Relaxed structures: β-In0.25Ga1.75O3/β-Al1.25In0.25Ga0.5O3 on β-Al0.25In0.25Ga1.5O3(001)

Each layer is strained to the substrate's lattice, and an alloy is one ordered cell. In a superlattice, the layers' middles were held while the interfaces relaxed.

Bulk beta-Al1.25In0.25Ga0.5O3, strained in its (001) plane (Al1.25In0.25Ga0.5O3), relaxed in r2SCAN:
{"group": "Pm", "cell": {"a": 5.705, "b": 3.07, "c": 12.339, "beta": 102.94}, "sites": [["Al", "1a", 0.2904, 0, 0.0898], ["Al", "1a", 0.6581, 0, 0.3307], ["Al", "1a", 0.7034, 0, 0.9229], ["Al", "1b", 0.1503, 0.5, 0.8568], ["Al", "1b", 0.8388, 0.5, 0.154], ["Ga", "1b", 0.2035, 0.5, 0.3967], ["Ga", "1b", 0.802, 0.5, 0.5771], ["In", "1a", 0.3436, 0, 0.6622], ["O", "1a", 0.0419, 0, 0.1548], ["O", "1a", 0.237, 0, 0.482], ["O", "1a", 0.3927, 0, 0.8458], ["O", "1a", 0.6003, 0, 0.1703], ["O", "1a", 0.7671, 0, 0.4898], ["O", "1a", 0.9525, 0, 0.8586], ["O", "1b", 0.0918, 0.5, 0.6864], ["O", "1b", 0.2594, 0.5, 0.0135], ["O", "1b", 0.4612, 0.5, 0.3314], ["O", "1b", 0.5866, 0.5, 0.6641], ["O", "1b", 0.7342, 0.5, 0.9995], ["O", "1b", 0.8852, 0.5, 0.3134]]}

A superlattice of the two layers (12 Al, 23 Ga, 5 In and 60 O atoms), relaxed in r2SCAN:
100
Lattice="12.38 0 0 0 3.07 0 5.6166 0 28.1784" pbc="T T T"
O 8.139 1.535 0.422
O 1.792 0 0.666
Ga 4.644 1.535 1.071
Al 11.119 0 1.21
O 5.637 0 1.339
O 12.015 1.535 1.446
In 7.768 0 1.755
Al 1.479 1.535 1.764
O 3.306 1.535 2.385
O 9.858 0 2.514
O 1.334 0 3.161
O 7.688 1.535 3.287
Al 3.188 0 3.73
Al 9.649 1.535 3.913
O 5.088 0 4.001
O 11.526 1.535 4.172
Ga 6.094 1.535 4.295
Al 12.408 0 4.43
O 2.923 1.535 4.822
O 9.4 0 5.021
O 6.761 1.535 5.971
O 12.788 0 6.167
Ga 3.294 1.535 6.612
Al 9.772 0 6.758
O 4.28 0 6.899
O 10.659 1.535 7.011
In 6.41 0 7.307
Al 12.504 1.535 7.288
O 1.944 1.535 7.914
O 8.501 0 8.052
O 12.359 0 8.7
O 6.336 1.535 8.836
Al 14.206 0 9.268
O 3.728 0 9.546
Al 8.294 1.535 9.456
O 10.168 1.535 9.72
Ga 4.737 1.535 9.837
Al 11.052 0 9.969
O 13.951 1.535 10.361
O 8.049 0 10.562
O 5.389 1.535 11.515
O 11.439 0 11.699
Ga 14.32 1.535 12.151
Al 8.417 0 12.303
O 2.908 0 12.454
O 9.299 1.535 12.567
In 5.022 0 12.849
Al 11.152 1.535 12.826
O 12.981 1.535 13.449
O 7.117 0 13.563
O 11.008 0 14.189
O 4.916 1.535 14.37
Ga 12.891 0 14.86
Ga 6.883 1.535 15.007
O 14.828 0 15.189
O 8.784 1.535 15.344
Ga 3.435 1.535 15.502
Ga 9.762 0 15.59
O 12.555 1.535 16.019
O 6.555 0 16.15
O 4.062 1.535 17.197
O 10.231 0 17.372
Ga 12.963 1.535 17.811
Ga 6.978 0 17.943
O 13.94 0 18.096
O 7.955 1.535 18.212
In 16.025 0 18.536
Ga 9.844 1.535 18.531
O 11.719 1.535 19.202
O 5.702 0 19.312
O 9.686 0 19.942
O 15.93 1.535 20.07
Ga 11.575 0 20.598
Ga 5.506 1.535 20.734
O 13.504 0 20.911
O 7.424 1.535 21.033
Ga 14.478 1.535 21.23
Ga 8.399 0 21.306
O 11.228 1.535 21.752
O 5.194 0 21.883
O 15.1 1.535 22.928
O 8.868 0 23.093
Ga 11.616 1.535 23.544
Ga 5.627 0 23.674
O 12.595 0 23.831
O 6.605 1.535 23.93
In 14.689 0 24.266
Ga 8.487 1.535 24.253
O 10.363 1.535 24.924
O 16.734 0 25.052
O 8.329 0 25.666
O 14.591 1.535 25.805
Ga 10.207 0 26.31
Ga 16.54 1.535 26.492
O 12.133 0 26.618
O 6.08 1.535 26.733
Ga 13.107 1.535 26.918
Ga 7.041 0 27.032
O 9.85 1.535 27.466
O 16.285 0 27.671
